Relaxed surfaces of H8BaCaCs4 (P4/nmm)

Miller indices refer to the conventional cell with roughly a = 4.5 Å, c = 34.4 Å. A slab's termination, or an adsorbate's site, needn't be the most stable one. Unless it was free, the lattice is the bulk crystal's, which may come from another functional.

A (001) slab (2 Ba, 2 Ca, 8 Cs and 16 H atoms), relaxed in r2SCAN with the first 19 atoms held:
28
Lattice="4.5038 0 0 0 4.5038 0 0 0 47.7508" pbc="T T F"
H 0 2.252 12.717
Ba 2.252 0 13.044
H 0 0 14.314
H 2.252 2.252 14.314
Ba 0 2.252 15.584
H 2.252 0 15.911
H 0 0 18.036
H 2.252 2.252 18.036
Ca 2.252 0 18.113
H 2.252 0 20.438
Cs 0 2.252 20.415
Cs 2.252 0 23.606
H 0 2.252 23.623
H 2.252 0 26.794
Cs 0 2.252 26.802
Cs 2.252 0 29.988
H 0 2.252 29.992
H 2.252 0 33.175
Cs 0 2.252 33.179
Cs 2.252 0 8.195
H 0 2.252 8.202
Ca 0 2.252 10.511
H 0 0 10.582
H 2.252 2.252 10.582
Cs 2.252 0 36.363
H 0 2.252 36.404
H 2.252 0 39.486
Cs 0 2.252 39.553

A (001) slab (2 Ba, 2 Ca, 8 Cs and 16 H atoms), relaxed in r2SCAN:
28
Lattice="4.5038 0 0 0 4.5038 0 0 0 47.7352" pbc="T T F"
Cs 0 2.252 8.207
H 2.252 0 8.267
Cs 2.252 0 11.398
H 0 2.252 11.367
H 2.252 0 14.589
Cs 0 2.252 14.585
Cs 2.252 0 17.785
H 0 2.252 17.755
Ca 0 2.252 20.081
H 0 0 20.161
H 2.252 2.252 20.161
H 0 2.252 22.276
Ba 2.252 0 22.601
H 0 0 23.868
H 2.252 2.252 23.868
Ba 0 2.252 25.134
H 2.252 0 25.459
H 0 0 27.574
H 2.252 2.252 27.574
Ca 2.252 0 27.655
H 2.252 0 29.98
Cs 0 2.252 29.951
H 0 2.252 33.147
Cs 2.252 0 33.15
Cs 0 2.252 36.337
H 2.252 0 36.368
Cs 2.252 0 39.528
H 0 2.252 39.468
